Relaxed surfaces of PdBr2S6 (P21/c)

Miller indices refer to the conventional cell with roughly a = 7.7 Å, b = 6.3 Å, c = 13.3 Å, beta = 126.0°. A slab's termination, or an adsorbate's site, needn't be the most stable one. Unless it was free, the lattice is the bulk crystal's, which may come from another functional.

A (100) slab (8 Br, 4 Pd and 24 S atoms), relaxed in r2SCAN+rVV10:
36
Lattice="6.1684 0 0 0 13.458 0 0 0 24.9549" pbc="T T F"
Br 4.06 6.6 7.088
Br 5.192 13.329 7.088
S 3.378 3.458 7.961
S 5.874 10.188 7.961
S 2.683 1.704 8.703
S 0.402 8.433 8.703
S 0.626 2.094 8.855
S 2.458 8.823 8.855
Pd 3.084 6.675 9.318
Pd 0 13.404 9.318
S 3.723 4.524 9.767
S 5.53 11.253 9.767
S 5.778 4.907 9.869
S 3.475 11.636 9.869
S 0.311 3.172 10.664
S 2.773 9.901 10.664
Br 1.02 0.009 11.538
Br 2.064 6.738 11.538
Br 5.149 4.604 13.417
Br 4.104 11.333 13.417
S 5.857 1.44 14.291
S 3.395 8.169 14.291
S 2.693 6.435 15.086
S 0.391 13.164 15.086
S 2.446 0.088 15.188
S 0.639 6.817 15.188
Pd 0 4.666 15.637
Pd 3.084 11.395 15.637
S 5.542 2.519 16.099
S 3.71 9.248 16.099
S 3.486 2.908 16.252
S 5.767 9.637 16.252
S 2.79 1.154 16.994
S 0.294 7.883 16.994
Br 0.976 4.741 17.867
Br 2.108 11.471 17.867

A (101) slab (12 Br, 6 Pd and 36 S atoms), relaxed in r2SCAN+rVV10 with the first 27 atoms held:
54
Lattice="6.1684 0 0 0 19.1304 0 0 0 29.8124" pbc="T T F"
Br 5.108 5.607 11.557
S 2.698 7.892 12.488
S 0.628 8.291 12.455
S 3.712 10.901 12.541
S 5.782 11.3 12.508
S 5.874 2.932 13.366
Br 2.024 13.585 13.439
Pd 0 6.418 13.602
S 0.294 9.904 13.838
Br 4.144 18.381 13.765
S 0.387 1.536 14.696
S 2.456 1.935 14.663
S 5.54 4.544 14.75
S 3.471 4.944 14.717
Br 1.06 7.229 15.647
S 3.379 15.706 15.574
Pd 3.084 0.062 15.811
S 2.79 3.548 16.047
Br 5.108 12.025 15.974
S 2.698 14.31 16.905
S 0.628 14.709 16.872
S 5.782 17.718 16.925
S 3.712 17.318 16.958
S 5.874 9.35 17.783
Br 2.024 0.873 17.856
Pd 0 12.836 18.019
S 0.294 16.322 18.255
Br 5.046 18.447 7.222
S 5.884 15.696 8.933
Br 4.074 11.971 9.322
Pd 6.125 19.087 9.257
S 0.386 14.298 10.233
S 2.458 14.65 10.231
S 5.501 17.306 10.294
S 3.425 17.672 10.265
Br 1.115 0.892 11.135
S 3.397 9.288 11.201
Pd 3.069 12.776 11.387
S 2.801 16.265 11.586
Br 4.156 5.699 18.173
S 0.409 7.969 19.105
S 2.463 8.366 19.093
S 5.555 10.951 19.159
S 3.5 11.376 19.191
S 3.347 3.004 20.039
Br 0.99 13.66 20.086
Pd 3.109 6.486 20.235
S 2.803 9.956 20.46
S 2.665 1.628 21.396
S 0.619 1.76 21.396
S 3.682 4.598 21.382
S 5.761 4.889 21.491
Br 2.101 7.293 22.3
S 0.141 3.323 22.674

A (100) slab (12 Br, 6 Pd and 36 S atoms), relaxed in r2SCAN+rVV10 with the first 22 atoms held:
54
Lattice="6.1684 0 0 0 13.458 0 0 0 31.2335" pbc="T T F"
Br 1.06 0.095 11.536
Br 2.024 6.824 11.536
Br 5.108 4.518 13.419
Br 4.144 11.247 13.419
S 5.874 1.397 14.249
S 3.379 8.126 14.249
S 2.698 6.371 15.048
S 0.387 13.1 15.048
S 2.456 0.03 15.148
S 0.628 6.759 15.148
Pd 0 4.613 15.617
Pd 3.084 11.342 15.617
S 5.54 2.466 16.086
S 3.712 9.195 16.086
S 3.471 2.854 16.186
S 5.782 9.583 16.186
S 2.79 1.099 16.984
S 0.294 7.828 16.984
Br 1.06 4.708 17.815
Br 2.024 11.437 17.815
Br 4.144 2.402 19.697
Br 5.108 9.131 19.697
Br 4.062 6.659 7.104
Br 5.19 13.388 7.104
S 3.374 3.531 7.972
S 5.879 10.26 7.972
S 2.681 1.774 8.706
S 0.403 8.503 8.706
S 0.624 2.16 8.856
S 2.46 8.889 8.856
Pd 0.007 0.013 9.33
Pd 3.077 6.742 9.33
S 3.716 4.592 9.783
S 5.536 11.321 9.783
S 5.771 4.974 9.877
S 3.481 11.703 9.877
S 0.307 3.238 10.666
S 2.777 9.967 10.666
S 5.861 5.987 20.567
S 3.392 12.716 20.567
S 0.397 4.251 21.357
S 2.687 10.98 21.357
S 2.452 4.634 21.45
S 0.632 11.363 21.45
Pd 3.091 2.483 21.904
Pd 6.161 9.212 21.904
S 3.708 0.337 22.377
S 5.545 7.066 22.377
S 5.765 0.723 22.527
S 3.487 7.452 22.527
S 2.794 5.694 23.261
S 0.29 12.423 23.261
Br 2.106 2.566 24.129
Br 0.978 9.295 24.129
